Relaxed structures from a DFT study of the aqueous cleavage of the Si-N bond of Si(NH2)3-N(SiH3)2 (a cluster model of silicon nitride) by H2O2 (keeping its O-O bond); 3 further explicit waters

They can include metastable forms and fragments. Learned potentials proposed many of the starting structures.

The reactants' complex (20 H, 4 N, 5 O and 3 Si atoms, singlet), relaxed in B3LYP-D4 in a continuum of water:
32
pbc="F F F"
N 1.005 -0.116 1.511
Si -0.532 -0.069 0.695
N -0.728 1.602 0.278
N -0.435 -1.14 -0.622
N -1.877 -0.625 1.656
Si -3.067 0.508 2.229
Si -1.989 -2.328 2.015
O 3.114 -0.042 -0.199
O 3.426 1.363 -0.297
O 0.896 0.775 -3.8
O 1.31 2.346 -1.551
O 2.255 -1.198 -2.512
H 1.18 0.665 2.149
H 1.19 -0.978 2.028
H -0.601 2.3 1.013
H -1.551 1.853 -0.271
H 0.364 -1.152 -1.253
H -1.277 -1.476 -1.083
H -4.058 -0.233 3.047
H -3.785 1.171 1.111
H -2.455 1.571 3.067
H -2.7 -3.086 0.952
H -0.626 -2.897 2.156
H -2.727 -2.521 3.287
H 2.331 -0.07 0.452
H 0.583 2.092 -0.923
H -0.029 0.493 -3.864
H 1.374 0.003 -3.405
H 2.65 1.734 -0.82
H 1.121 1.835 -2.374
H 2.635 -0.767 -1.706
H 3.003 -1.612 -2.966

The products' complex (20 H, 4 N, 5 O and 3 Si atoms, singlet), relaxed in B3LYP-D4 in a continuum of water:
32
pbc="F F F"
N -1.941 0.982 0.558
Si -0.309 0.77 1.036
N 0.35 1.54 -0.62
N -0.922 -0.163 2.66
N -0.813 -1.894 -1.658
Si -1.446 -1.167 -3.079
Si -1.573 -2.924 -0.509
O 1.467 -0.781 -0.373
O 0.61 -0.641 0.808
O 0.404 1.915 2.01
O 3.633 0.303 0.525
O 2.863 2.798 1.206
H -2.214 1.302 -0.365
H -2.718 0.529 1.03
H -0.353 1.708 -1.342
H 0.995 0.787 -0.958
H -1.457 -1.013 2.456
H -1.516 0.436 3.243
H -1.753 0.283 -2.904
H -2.704 -1.863 -3.451
H -0.486 -1.26 -4.213
H -2.295 -2.216 0.585
H -2.573 -3.77 -1.211
H -0.56 -3.8 0.134
H 0.083 -1.492 -1.307
H -0.129 -0.444 3.243
H 0.885 2.404 -0.51
H 1.249 2.322 1.701
H 4.318 0.22 -0.154
H 2.805 -0.158 0.138
H 2.891 3.37 0.425
H 3.206 1.915 0.897
